Relaxed point defects in CaNiSi (P4/nmm)

Each is one defect in a periodic cell, named by the atoms that it adds and removes. Nearby atoms may have rearranged, and its site needn't be the most stable one. Unless it was free, the lattice is the bulk crystal's, which may come from another functional.

One Ca vacancy (Ca15Ni16Si16), relaxed in r2SCAN:
47
Lattice="0 -8.1527 6.632 -8.1527 0 6.632 -16.3053 -16.3053 13.2639" pbc="T T T"
Si -1.029 -1.029 1.102
Ca -5.148 -5.148 4.443
Ca -1.018 -5.096 4.476
Ca -5.096 -1.018 4.476
Ni -5.057 -7.134 6.646
Ni -7.134 -5.057 6.646
Ni -3.072 -5.096 6.616
Ni -5.096 -3.072 6.616
Si -9.168 -9.168 7.779
Si -5.099 -9.168 7.779
Si -9.168 -5.099 7.779
Si -5.099 -5.099 7.779
Ca -7.134 -7.134 8.82
Ca -9.119 -13.301 11.075
Ca -13.249 -13.249 11.108
Ca -9.171 -9.171 11.108
Ca -13.301 -9.119 11.075
Si -11.21 -11.21 12.119
Si -7.134 -11.182 12.128
Si -11.182 -7.134 12.128
Ni -11.195 -13.248 13.248
Ni -13.248 -11.195 13.248
Ni -9.172 -11.225 13.248
Ni -11.225 -9.172 13.248
Ni -13.282 -15.286 13.301
Ni -9.21 -15.286 13.278
Ni -15.286 -13.282 13.301
Ni -15.286 -9.21 13.278
Si -13.238 -17.335 14.366
Si -17.335 -13.238 14.366
Si -13.238 -13.238 14.366
Ca -11.207 -15.286 15.412
Ca -15.286 -11.207 15.412
Ca -11.21 -11.21 15.412
Ca -17.271 -17.271 17.707
Si -19.363 -19.363 18.751
Si -15.286 -19.391 18.76
Si -19.391 -15.286 18.76
Si -15.286 -15.286 18.932
Ni -17.291 -23.439 19.933
Ni -17.324 -19.348 19.88
Ni -23.439 -17.291 19.933
Ni -19.348 -17.324 19.88
Ca -19.366 -23.439 22.044
Ca -23.439 -19.366 22.044
Ca -19.363 -19.363 22.044
Si -23.439 -23.439 25.413

One Ni vacancy (Ca16Ni15Si16), relaxed in r2SCAN:
47
Lattice="0 -8.1527 6.632 -8.1527 0 6.632 -16.3053 -16.3053 13.2639" pbc="T T T"
Si -1.049 -1.015 1.146
Ca -5.095 -5.115 4.45
Ca -1.029 -5.101 4.476
Ca -5.095 -0.971 4.55
Ni -5.095 -7.134 6.632
Ni -1.048 -7.134 6.636
Ni -7.112 -5.117 6.632
Ni -3.079 -5.117 6.632
Ni -5.095 -3.086 6.627
Ni -7.186 -1.071 6.632
Si -9.142 -9.168 7.778
Si -5.095 -9.163 7.79
Si -9.142 -5.099 7.778
Si -5.095 -5.104 7.79
Ca -7.114 -7.134 8.814
Ca -9.162 -13.253 11.108
Ca -13.248 -9.152 11.082
Ca -9.182 -9.167 11.108
Ca -13.248 -13.296 11.182
Si -11.214 -11.18 12.118
Si -7.13 -11.24 12.118
Si -11.218 -7.134 12.106
Ni -9.143 -15.286 13.268
Ni -15.339 -13.196 13.264
Ni -11.158 -13.196 13.264
Ni -13.248 -11.181 13.259
Ni -9.172 -11.21 13.264
Ni -15.265 -9.15 13.264
Ni -11.231 -9.15 13.264
Si -13.248 -17.358 14.327
Si -13.248 -13.214 14.327
Si -17.355 -13.252 14.41
Ca -15.238 -15.286 15.346
Ca -11.258 -15.286 15.346
Ca -15.281 -11.2 15.42
Ca -11.215 -11.2 15.42
Ca -17.314 -17.319 17.74
Si -19.366 -19.393 18.75
Si -15.282 -19.332 18.75
Si -15.278 -15.286 18.738
Si -19.329 -15.286 18.833
Ni -17.324 -19.363 19.896
Ni -19.31 -17.377 19.896
Ca -19.382 -23.439 22.078
Ca -23.434 -19.373 22.052
Ca -19.368 -19.373 22.052
Si -23.473 -23.439 25.465

One Si vacancy (Ca16Ni16Si15, net moment 0.8 μB), relaxed in r2SCAN:
47
Lattice="0 -8.1527 6.632 -8.1527 0 6.632 -16.3053 -16.3053 13.2639" pbc="T T T"
Si -0.977 -0.977 1.164
Ca -1.004 -5.111 4.419
Ca -5.111 -1.004 4.419
Ca -5.198 -5.198 4.729
Ni -4.584 -7.134 6.939
Ni -7.134 -4.584 6.939
Si -9.197 -9.197 7.781
Si -5.07 -9.197 7.781
Si -9.197 -5.07 7.781
Si -5.07 -5.07 7.781
Ca -7.134 -7.134 8.494
Ca -13.263 -13.263 11.051
Ca -9.157 -9.157 11.051
Ca -9.069 -13.351 11.361
Ca -13.351 -9.069 11.361
Si -7.134 -11.097 12.078
Si -11.097 -7.134 12.078
Si -11.21 -11.21 12.166
Ni -13.31 -15.286 13.244
Ni -15.286 -13.31 13.244
Ni -11.31 -13.247 13.281
Ni -13.247 -11.31 13.281
Ni -9.173 -11.11 13.281
Ni -11.11 -9.173 13.281
Ni -9.683 -15.286 13.571
Ni -15.286 -9.683 13.571
Si -13.29 -17.283 14.428
Si -17.283 -13.29 14.428
Si -13.29 -13.29 14.428
Ca -15.286 -15.286 15.379
Ca -11.21 -11.21 15.468
Ca -11.349 -15.286 15.558
Ca -15.286 -11.349 15.558
Ca -17.222 -17.222 17.993
Si -15.286 -19.475 18.71
Si -19.475 -15.286 18.71
Si -19.363 -19.363 18.798
Ni -17.262 -23.439 19.876
Ni -19.262 -21.4 19.913
Ni -17.326 -19.463 19.913
Ni -21.4 -19.262 19.913
Ni -23.439 -17.262 19.876
Ni -19.463 -17.326 19.913
Ca -19.363 -19.363 22.1
Ca -19.223 -23.439 22.19
Ca -23.439 -19.223 22.19
Si -23.439 -23.439 25.306
